Relaxed structures: Ag(111) on Mo2N(100) (anti-anatase structure)

The metal film is strained to fit the substrate, and the learned potential PET-MAD placed it. DFT then relaxed the substrate's upper half and the film's two nearest planes, with the rest of the film rigid.

The substrate's slab alone (32 Mo and 16 N atoms), relaxed in r2SCAN+rVV10:
48
Lattice="-8.4955 0 0 -4.2477 -7.9034 0 0 0 27.1199" pbc="T T F"
N -10.62 -5.799 5.5
N -6.372 -5.799 5.5
N -8.495 -0.123 5.5
N -4.247 -0.123 5.5
Mo -10.618 -7.889 5.732
Mo -6.37 -7.889 5.732
Mo -8.495 -5.934 5.732
Mo -4.248 -5.934 5.732
Mo -6.371 -3.764 5.71
Mo -2.123 -3.764 5.71
Mo -8.494 -2.157 5.711
Mo -4.247 -2.157 5.711
Mo -8.495 -7.793 7.729
Mo -4.248 -7.793 7.729
Mo -10.619 -6.038 7.729
Mo -6.372 -6.038 7.729
Mo -8.495 -4.062 7.729
Mo -4.248 -4.062 7.729
N -6.372 -3.952 7.729
N -2.124 -3.952 7.729
N -8.495 -1.976 7.729
N -4.248 -1.976 7.729
Mo -6.372 -1.866 7.729
Mo -2.124 -1.866 7.729
Mo -6.382 -0.204 9.85
Mo -2.134 -0.204 9.85
N -8.515 -7.88 9.886
N -4.267 -7.88 9.886
N -10.6 -5.955 9.883
N -6.352 -5.955 9.883
Mo -8.485 -5.728 9.853
Mo -4.237 -5.728 9.853
Mo -6.373 -3.861 9.921
Mo -2.126 -3.861 9.921
Mo -8.493 -2.07 9.92
Mo -4.245 -2.07 9.92
Mo -8.494 -7.699 11.886
Mo -4.246 -7.699 11.886
Mo -10.621 -6.113 11.88
Mo -6.374 -6.113 11.88
Mo -8.493 -3.939 11.903
Mo -4.246 -3.939 11.903
Mo -6.374 -1.979 11.903
Mo -2.126 -1.979 11.903
N -10.616 -4.077 12.133
N -6.368 -4.077 12.133
N -8.499 -1.837 12.127
N -4.251 -1.837 12.127

The strained film alone (36 Ag atoms), relaxed in r2SCAN+rVV10:
36
Lattice="-8.4955 0 0 -4.2477 -7.9034 0 0 0 27.1199" pbc="T T F"
Ag -12.48 -7.614 14.374
Ag -9.648 -7.614 14.374
Ag -6.816 -7.614 14.374
Ag -11.064 -4.98 14.374
Ag -8.232 -4.98 14.374
Ag -5.4 -4.98 14.374
Ag -9.648 -2.345 14.374
Ag -6.816 -2.345 14.374
Ag -3.984 -2.345 14.374
Ag -9.645 -5.945 16.673
Ag -6.813 -5.945 16.673
Ag -3.981 -5.945 16.673
Ag -8.229 -3.311 16.673
Ag -5.397 -3.311 16.673
Ag -2.565 -3.311 16.673
Ag -6.813 -0.676 16.673
Ag -3.981 -0.676 16.673
Ag -1.149 -0.676 16.673
Ag -11.049 -6.914 18.968
Ag -8.217 -6.914 18.968
Ag -5.385 -6.914 18.968
Ag -9.633 -4.279 18.968
Ag -6.801 -4.279 18.968
Ag -3.969 -4.279 18.968
Ag -8.217 -1.645 18.968
Ag -5.385 -1.645 18.968
Ag -2.554 -1.645 18.968
Ag -12.465 -7.792 21.321
Ag -9.633 -7.792 21.321
Ag -6.801 -7.792 21.321
Ag -11.049 -5.157 21.321
Ag -8.217 -5.157 21.321
Ag -5.385 -5.157 21.321
Ag -9.633 -2.523 21.321
Ag -6.801 -2.523 21.321
Ag -3.969 -2.523 21.321
